Relaxed structures from a DFT study of SiH2Cl2 adsorbed on GaN(0001), with OH on three in four of the top Ga atoms and H2O on the rest

They can include metastable forms and reference structures, such as a clean host or a free molecule. Learned potentials proposed many of the starting structures, and made any amorphous part.

A slab (Cl2Ga48H26N48O12Si), relaxed in r2SCAN+rVV10 with the first 57 atoms held:
137
Lattice="11.0056 0 0 -5.5028 9.5311 0 0 0 33" pbc="T T F"
H 1.828 0.011 5
H -0.904 1.588 5.001
H 1.827 3.166 5.001
H 7.331 3.188 5
H 4.599 4.765 5.001
H 7.33 6.343 5
H 1.828 6.365 5.001
H -0.904 7.942 5.001
H 1.827 9.52 5.001
N 7.339 0.003 6.021
N 4.586 1.588 5.954
N 10.085 1.588 6.021
N 1.836 3.18 6.021
N 7.339 3.174 6.02
N -0.917 4.766 5.954
N 4.582 4.765 6.021
N -3.667 6.357 6.02
N 1.836 6.351 6.021
N -0.921 7.942 6.021
N 4.586 7.942 5.954
N -3.667 9.528 6.02
Ga 3.708 0.068 6.604
Ga 0.917 1.588 6.64
Ga 6.341 1.589 6.604
Ga 3.708 3.109 6.604
Ga -1.795 3.245 6.604
Ga 0.839 4.766 6.604
Ga 6.42 4.765 6.64
Ga -1.795 6.286 6.604
Ga 3.708 6.422 6.604
Ga 0.917 7.942 6.64
Ga 6.342 7.943 6.604
Ga 3.708 9.463 6.603
N 3.668 0 8.56
N 9.171 0 8.56
N 0.917 1.589 8.56
N 6.42 1.589 8.56
N -1.834 3.177 8.56
N 3.668 3.177 8.56
N 0.917 4.766 8.56
N 6.42 4.766 8.56
N -1.834 6.354 8.56
N 3.668 6.354 8.56
N -4.586 7.943 8.56
N 0.917 7.943 8.56
Ga 1.834 0 9.198
Ga 7.337 0 9.198
Ga -0.917 1.589 9.198
Ga 4.586 1.589 9.198
Ga 1.834 3.177 9.198
Ga 7.337 3.177 9.198
Ga -0.917 4.766 9.198
Ga 4.586 4.766 9.198
Ga -3.668 6.354 9.198
Ga 1.834 6.354 9.198
Ga -0.917 7.943 9.198
Ga 4.586 7.943 9.198
N -0.908 1.598 11.128
N 1.829 3.178 11.139
N 7.333 3.16 11.143
N -0.919 4.767 11.138
N 4.588 4.768 11.133
N 7.334 6.34 11.126
N 1.825 6.363 11.148
N 4.588 7.951 11.127
N -3.656 9.528 11.137
N 7.326 0.002 11.155
N 4.587 1.588 11.161
N -0.908 7.948 11.158
Ga 3.671 0.002 11.817
Ga 9.173 0.016 11.764
Ga 0.921 1.577 11.782
Ga 6.416 1.586 11.838
Ga -1.836 3.179 11.787
Ga 3.665 3.183 11.777
Ga 0.909 4.769 11.788
Ga 6.425 4.75 11.78
Ga -1.841 6.352 11.776
Ga 3.669 6.365 11.759
Ga -4.578 7.934 11.762
Ga 0.923 7.948 11.831
N 9.19 0.024 13.684
N 0.937 1.569 13.712
N 3.653 3.208 13.721
N 9.167 3.178 13.719
N 6.419 4.732 13.709
N 0.903 4.769 13.742
N -1.858 6.348 13.707
N 3.68 6.378 13.693
N 6.43 7.922 13.688
N 6.408 1.581 13.821
N 0.928 7.945 13.812
N -1.83 9.53 13.788
Ga 1.817 3.176 14.309
Ga 4.596 4.782 14.293
Ga 4.603 7.967 14.265
Ga 7.387 0.011 14.439
Ga -0.902 1.602 14.368
Ga 4.562 1.617 14.427
Ga 7.354 3.174 14.423
Ga -0.939 4.758 14.366
Ga 1.861 6.337 14.387
Ga 7.314 6.336 14.36
Ga -0.934 7.913 14.351
Ga -3.682 9.509 14.389
O -0.541 1.853 16.148
O 8.06 0.109 16.156
O 4.111 1.959 16.174
O 1.81 2.984 16.216
O 7.604 3.416 16.228
O -0.942 5.053 16.19
O 4.631 5.103 16.191
O 2.318 6.174 16.151
O 7 6.272 16.181
O -1.136 7.565 16.225
O 4.689 8.222 16.17
O -3.964 9.327 16.203
H 0.102 9.418 16.178
H 2.68 2.493 16.436
H 3.759 5.586 16.401
H 5.439 5.678 16.375
H -1.161 6.549 16.4
H 5.56 8.726 16.351
H 3.882 8.798 16.391
H 0.985 2.468 16.459
H 7.38 5.438 16.509
H -1.508 4.41 16.64
H -3.45 8.592 16.564
H 9.66 1.897 16.677
H 7.066 2.873 16.821
H 1.613 6.044 16.797
H 7.483 0.347 16.902
H 4.746 1.862 16.905
Si -0.492 8.761 17.37
H -1.752 9.174 17.992
Cl 6.077 1.116 18.406
Cl 0.57 7.429 18.538

A slab (Cl2Ga48H26N48O12Si), relaxed in r2SCAN+rVV10 with the first 57 atoms held:
137
Lattice="11.0056 0 0 -5.5028 9.5311 0 0 0 33" pbc="T T F"
H 1.828 0.011 5
H -0.904 1.588 5.001
H 1.827 3.166 5.001
H 7.331 3.188 5
H 4.599 4.765 5.001
H 7.33 6.343 5
H 1.828 6.365 5.001
H -0.904 7.942 5.001
H 1.827 9.52 5.001
N 7.339 0.003 6.021
N 4.586 1.588 5.954
N 10.085 1.588 6.021
N 1.836 3.18 6.021
N 7.339 3.174 6.02
N -0.917 4.766 5.954
N 4.582 4.765 6.021
N -3.667 6.357 6.02
N 1.836 6.351 6.021
N -0.921 7.942 6.021
N 4.586 7.942 5.954
N -3.667 9.528 6.02
Ga 3.708 0.068 6.604
Ga 0.917 1.588 6.64
Ga 6.341 1.589 6.604
Ga 3.708 3.109 6.604
Ga -1.795 3.245 6.604
Ga 0.839 4.766 6.604
Ga 6.42 4.765 6.64
Ga -1.795 6.286 6.604
Ga 3.708 6.422 6.604
Ga 0.917 7.942 6.64
Ga 6.342 7.943 6.604
Ga 3.708 9.463 6.603
N 3.668 0 8.56
N 9.171 0 8.56
N 0.917 1.589 8.56
N 6.42 1.589 8.56
N -1.834 3.177 8.56
N 3.668 3.177 8.56
N 0.917 4.766 8.56
N 6.42 4.766 8.56
N -1.834 6.354 8.56
N 3.668 6.354 8.56
N -4.586 7.943 8.56
N 0.917 7.943 8.56
Ga 1.834 0 9.198
Ga 7.337 0 9.198
Ga -0.917 1.589 9.198
Ga 4.586 1.589 9.198
Ga 1.834 3.177 9.198
Ga 7.337 3.177 9.198
Ga -0.917 4.766 9.198
Ga 4.586 4.766 9.198
Ga -3.668 6.354 9.198
Ga 1.834 6.354 9.198
Ga -0.917 7.943 9.198
Ga 4.586 7.943 9.198
N -0.912 1.601 11.132
N 1.836 3.173 11.143
N 7.336 3.163 11.145
N -0.917 4.775 11.141
N 4.587 4.769 11.142
N 7.338 6.34 11.134
N 1.829 6.356 11.141
N -0.913 7.942 11.144
N 4.585 7.955 11.136
N -3.666 9.525 11.13
N 4.59 1.591 11.155
N 1.823 9.529 11.151
Ga 9.168 0.021 11.771
Ga 0.919 1.576 11.778
Ga 6.418 1.583 11.828
Ga -1.831 3.191 11.79
Ga 3.671 3.178 11.786
Ga 0.913 4.764 11.786
Ga 6.427 4.752 11.785
Ga -1.838 6.358 11.803
Ga 3.665 6.368 11.764
Ga -4.579 7.932 11.768
Ga 0.913 7.938 11.816
Ga -1.835 9.528 11.791
N 9.179 0.04 13.705
N 0.932 1.566 13.709
N -1.827 3.202 13.724
N 6.42 4.733 13.72
N 0.921 4.755 13.732
N -1.854 6.36 13.746
N 3.676 6.387 13.709
N 6.424 7.919 13.701
N -1.844 9.529 13.724
N 6.413 1.572 13.805
N 3.669 3.199 13.752
N 0.916 7.922 13.767
Ga 1.823 3.164 14.304
Ga 4.596 4.791 14.287
Ga 4.598 7.981 14.265
Ga -0.898 1.623 14.36
Ga 4.557 1.579 14.397
Ga 7.361 3.166 14.403
Ga -0.916 4.781 14.4
Ga 1.848 6.336 14.386
Ga 7.319 6.338 14.384
Ga -0.935 7.946 14.401
Ga -3.669 9.508 14.373
Ga 1.856 9.505 14.403
O 4.194 1.67 16.205
O -0.649 1.802 16.172
O 1.876 2.868 16.223
O 7.668 3.312 16.217
O -0.695 5.077 16.198
O 4.584 5.073 16.203
O 2.18 6.103 16.185
O 6.971 6.23 16.201
O -1.011 8.179 16.217
O 4.668 8.227 16.188
O -3.97 9.371 16.193
O 2.227 9.35 16.203
H 2.706 2.304 16.404
H 3.707 5.531 16.419
H 5.391 5.647 16.402
H 3.844 8.743 16.427
H 5.527 8.741 16.384
H 1.045 2.376 16.464
H 7.394 5.417 16.524
H 4.295 0.792 16.606
H 9.549 2.181 16.55
H 1.434 5.65 16.607
H -3.324 8.759 16.575
H 1.574 8.791 16.645
H -1.27 4.514 16.727
H -0.944 7.318 16.653
H 7.018 2.856 16.765
H 9.084 1.018 18.541
Cl 6.266 1.585 18.855
Cl 2.198 8.114 19.24
Si 7.973 0.601 19.411
H 8.22 0.904 20.831

A slab (Cl2Ga48H26N48O12Si), relaxed in r2SCAN+rVV10 with the first 57 atoms held:
137
Lattice="11.0056 0 0 -5.5028 9.5311 0 0 0 33" pbc="T T F"
H 1.828 0.011 5
H -0.904 1.588 5.001
H 1.827 3.166 5.001
H 7.331 3.188 5
H 4.599 4.765 5.001
H 7.33 6.343 5
H 1.828 6.365 5.001
H -0.904 7.942 5.001
H 1.827 9.52 5.001
N 7.339 0.003 6.021
N 4.586 1.588 5.954
N 10.085 1.588 6.021
N 1.836 3.18 6.021
N 7.339 3.174 6.02
N -0.917 4.766 5.954
N 4.582 4.765 6.021
N -3.667 6.357 6.02
N 1.836 6.351 6.021
N -0.921 7.942 6.021
N 4.586 7.942 5.954
N -3.667 9.528 6.02
Ga 3.708 0.068 6.604
Ga 0.917 1.588 6.64
Ga 6.341 1.589 6.604
Ga 3.708 3.109 6.604
Ga -1.795 3.245 6.604
Ga 0.839 4.766 6.604
Ga 6.42 4.765 6.64
Ga -1.795 6.286 6.604
Ga 3.708 6.422 6.604
Ga 0.917 7.942 6.64
Ga 6.342 7.943 6.604
Ga 3.708 9.463 6.603
N 3.668 0 8.56
N 9.171 0 8.56
N 0.917 1.589 8.56
N 6.42 1.589 8.56
N -1.834 3.177 8.56
N 3.668 3.177 8.56
N 0.917 4.766 8.56
N 6.42 4.766 8.56
N -1.834 6.354 8.56
N 3.668 6.354 8.56
N -4.586 7.943 8.56
N 0.917 7.943 8.56
Ga 1.834 0 9.198
Ga 7.337 0 9.198
Ga -0.917 1.589 9.198
Ga 4.586 1.589 9.198
Ga 1.834 3.177 9.198
Ga 7.337 3.177 9.198
Ga -0.917 4.766 9.198
Ga 4.586 4.766 9.198
Ga -3.668 6.354 9.198
Ga 1.834 6.354 9.198
Ga -0.917 7.943 9.198
Ga 4.586 7.943 9.198
N -0.911 1.598 11.135
N 1.836 3.177 11.143
N 7.336 3.159 11.145
N -0.914 4.776 11.133
N 4.588 4.765 11.145
N 7.333 6.337 11.127
N 1.827 6.366 11.145
N -0.904 7.944 11.146
N 4.583 7.95 11.135
N -3.674 9.529 11.127
N 4.591 1.595 11.155
N 1.821 9.525 11.158
Ga 3.661 -0.001 11.768
Ga 9.166 0.013 11.773
Ga 0.922 1.585 11.783
Ga 6.42 1.579 11.837
Ga -1.829 3.195 11.778
Ga 3.666 3.179 11.796
Ga 6.429 4.746 11.787
Ga 0.916 4.772 11.79
Ga -1.841 6.359 11.777
Ga 3.663 6.362 11.769
Ga 0.919 7.941 11.845
Ga 6.425 7.93 11.765
N 3.641 0.001 13.691
N 9.175 0.027 13.704
N 0.928 1.578 13.723
N -1.812 3.212 13.71
N 6.433 4.722 13.725
N 0.921 4.775 13.723
N -1.862 6.37 13.706
N 3.671 6.37 13.709
N 6.429 7.912 13.691
N 6.407 1.571 13.82
N 3.662 3.193 13.769
N 0.911 7.93 13.832
Ga -0.908 1.611 14.284
Ga 4.605 4.785 14.291
Ga -0.963 7.952 14.349
Ga 4.603 7.957 14.274
Ga 4.541 1.57 14.365
Ga 1.804 3.181 14.369
Ga 7.376 3.161 14.414
Ga -0.91 4.815 14.373
Ga 1.851 6.331 14.429
Ga 7.329 6.335 14.372
Ga -3.681 9.507 14.374
Ga 1.853 9.518 14.501
H 5.807 0.124 16.023
O -0.991 5.325 16.136
O 3.981 1.36 16.171
O -0.863 1.911 16.196
O 1.646 3.086 16.213
O 7.825 3.082 16.193
O 4.745 5.037 16.197
O 2.225 5.979 16.204
O 7.036 6.184 16.195
O 4.725 8.108 16.167
O -1.46 8.16 16.165
O -4.098 9.447 16.17
O 2.608 9.359 16.183
H 5.579 8.645 16.344
H 9.286 2.427 16.41
H 5.633 5.543 16.372
H 3.87 8.676 16.368
H 3.209 1.864 16.503
H -0.024 2.363 16.466
H 3.95 5.555 16.488
H 1.849 3.969 16.566
H 7.7 5.593 16.584
H -1.333 7.303 16.615
H -0.38 4.904 16.747
H -3.428 8.945 16.652
H 7.178 2.677 16.805
H 1.763 6.56 16.835
H 2.008 9.207 16.929
Si 4.836 0.087 17.185
Cl 0.578 7.969 18.174
H -1.756 9.506 18.174
Cl 5.95 1.65 18.273

A slab (Cl2Ga48H26N48O12Si), relaxed in r2SCAN+rVV10 with the first 57 atoms held:
137
Lattice="11.0056 0 0 -5.5028 9.5311 0 0 0 33" pbc="T T F"
H 1.828 0.011 5
H -0.904 1.588 5.001
H 1.827 3.166 5.001
H 7.331 3.188 5
H 4.599 4.765 5.001
H 7.33 6.343 5
H 1.828 6.365 5.001
H -0.904 7.942 5.001
H 1.827 9.52 5.001
N 7.339 0.003 6.021
N 4.586 1.588 5.954
N 10.085 1.588 6.021
N 1.836 3.18 6.021
N 7.339 3.174 6.02
N -0.917 4.766 5.954
N 4.582 4.765 6.021
N -3.667 6.357 6.02
N 1.836 6.351 6.021
N -0.921 7.942 6.021
N 4.586 7.942 5.954
N -3.667 9.528 6.02
Ga 3.708 0.068 6.604
Ga 0.917 1.588 6.64
Ga 6.341 1.589 6.604
Ga 3.708 3.109 6.604
Ga -1.795 3.245 6.604
Ga 0.839 4.766 6.604
Ga 6.42 4.765 6.64
Ga -1.795 6.286 6.604
Ga 3.708 6.422 6.604
Ga 0.917 7.942 6.64
Ga 6.342 7.943 6.604
Ga 3.708 9.463 6.603
N 3.668 0 8.56
N 9.171 0 8.56
N 0.917 1.589 8.56
N 6.42 1.589 8.56
N -1.834 3.177 8.56
N 3.668 3.177 8.56
N 0.917 4.766 8.56
N 6.42 4.766 8.56
N -1.834 6.354 8.56
N 3.668 6.354 8.56
N -4.586 7.943 8.56
N 0.917 7.943 8.56
Ga 1.834 0 9.198
Ga 7.337 0 9.198
Ga -0.917 1.589 9.198
Ga 4.586 1.589 9.198
Ga 1.834 3.177 9.198
Ga 7.337 3.177 9.198
Ga -0.917 4.766 9.198
Ga 4.586 4.766 9.198
Ga -3.668 6.354 9.198
Ga 1.834 6.354 9.198
Ga -0.917 7.943 9.198
Ga 4.586 7.943 9.198
N -0.913 1.602 11.132
N 1.836 3.173 11.143
N 7.337 3.164 11.145
N -0.917 4.775 11.142
N 4.585 4.769 11.141
N 7.339 6.341 11.133
N 1.828 6.356 11.142
N -0.913 7.941 11.145
N 4.585 7.955 11.136
N -3.667 9.525 11.131
N 1.824 9.527 11.15
N 4.59 1.591 11.152
Ga 9.168 0.021 11.772
Ga 0.918 1.576 11.777
Ga 6.418 1.581 11.824
Ga -1.83 3.191 11.794
Ga 3.67 3.178 11.785
Ga 0.913 4.764 11.789
Ga 6.426 4.753 11.782
Ga -1.838 6.357 11.804
Ga 3.664 6.368 11.765
Ga -4.579 7.931 11.768
Ga 0.914 7.938 11.816
Ga -1.834 9.528 11.789
N 9.18 0.04 13.707
N 0.93 1.567 13.707
N -1.828 3.203 13.731
N 6.417 4.736 13.715
N 0.92 4.753 13.735
N -1.854 6.359 13.747
N 3.675 6.388 13.711
N 6.425 7.919 13.703
N -1.842 9.53 13.722
N 6.413 1.567 13.797
N 3.67 3.196 13.75
N 0.918 7.921 13.769
Ga 1.824 3.162 14.304
Ga 4.595 4.79 14.284
Ga 4.598 7.981 14.264
Ga -0.899 1.623 14.367
Ga 4.561 1.579 14.396
Ga 7.354 3.163 14.392
Ga -0.916 4.781 14.411
Ga 1.846 6.335 14.388
Ga 7.318 6.337 14.386
Ga -0.935 7.946 14.396
Ga -3.668 9.51 14.367
Ga 1.858 9.505 14.406
O 4.234 1.668 16.21
O -0.607 1.789 16.172
O 1.881 2.867 16.223
O 7.621 3.332 16.204
O -0.657 5.093 16.2
O 4.547 5.055 16.204
O 2.182 6.096 16.189
O 6.992 6.179 16.206
O -1.011 8.183 16.213
O 4.672 8.229 16.188
O -3.934 9.361 16.19
O 2.259 9.371 16.2
H 2.707 2.311 16.414
H 3.655 5.513 16.404
H 5.337 5.628 16.425
H 5.528 8.734 16.391
H 3.849 8.752 16.428
H 1.045 2.376 16.462
H 7.338 5.302 16.464
H 4.314 0.783 16.598
H 9.608 2.135 16.608
H 1.435 5.64 16.607
H -0.92 7.319 16.641
H -3.237 8.794 16.555
H 6.946 2.905 16.745
H 1.58 8.896 16.694
H -1.291 4.64 16.768
H -2.693 7.755 18.3
H 5.945 7.097 18.645
Cl 7.911 5.029 19.145
Si -3.667 7.001 19.102
Cl -3.584 7.735 21.009

A slab (Cl2Ga48H26N48O12Si), relaxed in r2SCAN+rVV10 with the first 57 atoms held:
137
Lattice="11.0056 0 0 -5.5028 9.5311 0 0 0 33" pbc="T T F"
H 1.828 0.011 5
H -0.904 1.588 5.001
H 1.827 3.166 5.001
H 7.331 3.188 5
H 4.599 4.765 5.001
H 7.33 6.343 5
H 1.828 6.365 5.001
H -0.904 7.942 5.001
H 1.827 9.52 5.001
N 7.339 0.003 6.021
N 4.586 1.588 5.954
N 10.085 1.588 6.021
N 1.836 3.18 6.021
N 7.339 3.174 6.02
N -0.917 4.766 5.954
N 4.582 4.765 6.021
N -3.667 6.357 6.02
N 1.836 6.351 6.021
N -0.921 7.942 6.021
N 4.586 7.942 5.954
N -3.667 9.528 6.02
Ga 3.708 0.068 6.604
Ga 0.917 1.588 6.64
Ga 6.341 1.589 6.604
Ga 3.708 3.109 6.604
Ga -1.795 3.245 6.604
Ga 0.839 4.766 6.604
Ga 6.42 4.765 6.64
Ga -1.795 6.286 6.604
Ga 3.708 6.422 6.604
Ga 0.917 7.942 6.64
Ga 6.342 7.943 6.604
Ga 3.708 9.463 6.603
N 3.668 0 8.56
N 9.171 0 8.56
N 0.917 1.589 8.56
N 6.42 1.589 8.56
N -1.834 3.177 8.56
N 3.668 3.177 8.56
N 0.917 4.766 8.56
N 6.42 4.766 8.56
N -1.834 6.354 8.56
N 3.668 6.354 8.56
N -4.586 7.943 8.56
N 0.917 7.943 8.56
Ga 1.834 0 9.198
Ga 7.337 0 9.198
Ga -0.917 1.589 9.198
Ga 4.586 1.589 9.198
Ga 1.834 3.177 9.198
Ga 7.337 3.177 9.198
Ga -0.917 4.766 9.198
Ga 4.586 4.766 9.198
Ga -3.668 6.354 9.198
Ga 1.834 6.354 9.198
Ga -0.917 7.943 9.198
Ga 4.586 7.943 9.198
N -0.914 1.594 11.138
N 4.584 1.593 11.149
N 1.833 3.175 11.148
N 7.337 3.167 11.135
N -0.913 4.771 11.141
N 4.585 4.769 11.137
N 7.338 6.344 11.127
N 1.828 6.356 11.147
N -0.909 7.944 11.143
N 4.584 7.956 11.138
N -3.664 9.527 11.134
N 1.826 9.525 11.156
Ga 9.169 0.016 11.787
Ga 0.918 1.577 11.783
Ga 6.415 1.59 11.805
Ga -1.833 3.186 11.787
Ga 3.67 3.182 11.786
Ga 0.914 4.766 11.801
Ga 6.427 4.755 11.775
Ga -1.837 6.358 11.788
Ga 3.667 6.367 11.769
Ga -4.58 7.932 11.768
Ga 0.913 7.935 11.823
Ga -1.83 9.528 11.792
N 9.171 0.03 13.745
N 0.929 1.566 13.72
N -1.834 3.192 13.716
N 6.425 4.74 13.698
N -1.849 6.362 13.716
N 3.681 6.383 13.706
N 6.426 7.921 13.698
N -1.831 9.53 13.733
N 6.404 1.585 13.762
N 3.671 3.203 13.752
N 0.92 4.758 13.76
N 0.914 7.925 13.789
Ga 1.829 3.165 14.314
Ga 4.611 4.794 14.293
Ga 4.601 7.968 14.295
Ga 7.333 0.001 14.37
Ga -0.904 1.63 14.38
Ga 4.567 1.59 14.387
Ga 7.351 3.173 14.398
Ga -0.937 4.779 14.386
Ga 1.858 6.34 14.419
Ga 7.332 6.333 14.368
Ga -0.941 7.934 14.409
Ga -3.66 9.506 14.353
O 4.246 1.715 16.203
O -0.616 1.894 16.178
O 1.905 2.865 16.23
O 7.549 3.271 16.208
O 4.7 5.068 16.194
O -1.009 5.181 16.162
O 2.371 6.17 16.163
O 7.047 6.215 16.191
O -1.162 7.964 16.242
O 4.91 8.183 16.185
O -3.885 9.332 16.196
H 5.85 8.683 16.332
H 2.751 2.333 16.418
H 3.858 5.576 16.436
H 5.555 5.596 16.375
H 1.089 2.359 16.485
H 7.58 5.471 16.519
H -1.34 7.031 16.477
H -3.182 8.753 16.536
Cl 7.426 0.05 16.579
H 9.565 2.175 16.601
H 4.402 0.879 16.661
H 6.848 2.808 16.681
H 4.195 8.612 16.685
H -0.745 4.486 16.77
H 1.713 6.306 16.865
H 0.106 7.623 17.525
O 0.564 7.058 18.186
Cl 3.368 7.602 19.239
Si 1.318 7.727 19.464
H 0.972 9.153 19.631
H 1.007 6.926 20.661

A slab (Ga48H24N48O12), relaxed in r2SCAN+rVV10 with the first 57 atoms held:
132
Lattice="11.0056 0 0 -5.5028 9.5311 0 0 0 29" pbc="T T F"
H 1.828 0.011 5
H -0.904 1.588 5.001
H 1.827 3.166 5.001
H 7.331 3.188 5
H 4.599 4.765 5.001
H 7.33 6.343 5
H 1.828 6.365 5.001
H -0.904 7.942 5.001
H 1.827 9.52 5.001
N 7.339 0.003 6.021
N 4.586 1.588 5.954
N 10.085 1.588 6.021
N 1.836 3.18 6.021
N 7.339 3.174 6.02
N -0.917 4.766 5.954
N 4.582 4.765 6.021
N -3.667 6.357 6.02
N 1.836 6.351 6.021
N -0.921 7.942 6.021
N 4.586 7.942 5.954
N -3.667 9.528 6.02
Ga 3.708 0.068 6.604
Ga 0.917 1.588 6.64
Ga 6.341 1.589 6.604
Ga 3.708 3.109 6.604
Ga -1.795 3.245 6.604
Ga 0.839 4.766 6.604
Ga 6.42 4.765 6.64
Ga -1.795 6.286 6.604
Ga 3.708 6.422 6.604
Ga 0.917 7.942 6.64
Ga 6.342 7.943 6.604
Ga 3.708 9.463 6.603
N 3.668 0 8.56
N 9.171 0 8.56
N 0.917 1.589 8.56
N 6.42 1.589 8.56
N -1.834 3.177 8.56
N 3.668 3.177 8.56
N 0.917 4.766 8.56
N 6.42 4.766 8.56
N -1.834 6.354 8.56
N 3.668 6.354 8.56
N -4.586 7.943 8.56
N 0.917 7.943 8.56
Ga 1.834 0 9.198
Ga 7.337 0 9.198
Ga -0.917 1.589 9.198
Ga 4.586 1.589 9.198
Ga 1.834 3.177 9.198
Ga 7.337 3.177 9.198
Ga -0.917 4.766 9.198
Ga 4.586 4.766 9.198
Ga -3.668 6.354 9.198
Ga 1.834 6.354 9.198
Ga -0.917 7.943 9.198
Ga 4.586 7.943 9.198
N 1.836 0 11.14
N -0.911 1.595 11.14
N 7.34 3.17 11.132
N -0.911 4.779 11.134
N 7.332 6.34 11.13
N 1.831 6.361 11.139
N 4.587 7.949 11.137
N -0.917 7.951 11.144
N 1.826 9.517 11.139
N 4.583 1.595 11.153
N 1.837 3.173 11.152
N 4.581 4.756 11.152
Ga 3.669 0.006 11.806
Ga 9.162 0.008 11.764
Ga 0.923 1.584 11.795
Ga 6.423 1.58 11.79
Ga -1.829 3.197 11.77
Ga 3.663 3.168 11.825
Ga 6.425 4.749 11.783
Ga 0.919 4.771 11.792
Ga -1.84 6.362 11.784
Ga 3.666 6.36 11.766
Ga -4.578 7.933 11.769
Ga 0.907 7.936 11.82
N 3.655 0.019 13.749
N 9.168 0.018 13.711
N 0.917 1.573 13.748
N 6.439 1.57 13.719
N -1.814 3.212 13.705
N 6.427 4.725 13.723
N 0.927 4.78 13.726
N -1.859 6.368 13.711
N 3.68 6.372 13.71
N 6.426 7.916 13.704
N 3.658 3.173 13.818
N 0.899 7.928 13.773
Ga -0.925 1.612 14.273
Ga 4.6 4.776 14.299
Ga 4.599 7.962 14.27
Ga 4.619 1.565 14.427
Ga 7.366 3.147 14.366
Ga 1.796 3.179 14.408
Ga -0.909 4.813 14.371
Ga 7.335 6.332 14.367
Ga 1.843 6.352 14.396
Ga -0.954 7.948 14.414
Ga -3.672 9.51 14.38
Ga 1.83 9.52 14.401
O 5.006 1.472 16.21
O -0.978 1.833 16.21
O 7.642 2.952 16.181
O 1.36 3.14 16.204
O -1.065 5.13 16.171
O 4.73 5.09 16.202
O 2.19 6.132 16.208
O 7.028 6.191 16.196
O -1.223 8.063 16.218
O 4.754 8.24 16.182
O 2.198 9.234 16.187
O -3.99 9.35 16.202
H 5.685 8.721 16.344
H 9.155 2.317 16.407
H 5.635 5.579 16.368
H -0.172 2.368 16.463
H 3.939 5.627 16.464
H 3.985 8.778 16.483
H 6.879 2.504 16.578
H 7.708 5.624 16.593
H -1.169 7.161 16.573
H -3.299 8.781 16.579
H 6.974 0.021 16.737
H 4.5 0.782 16.657
H 1.724 3.902 16.673
H -0.346 4.723 16.666
H 2.024 6.973 16.656
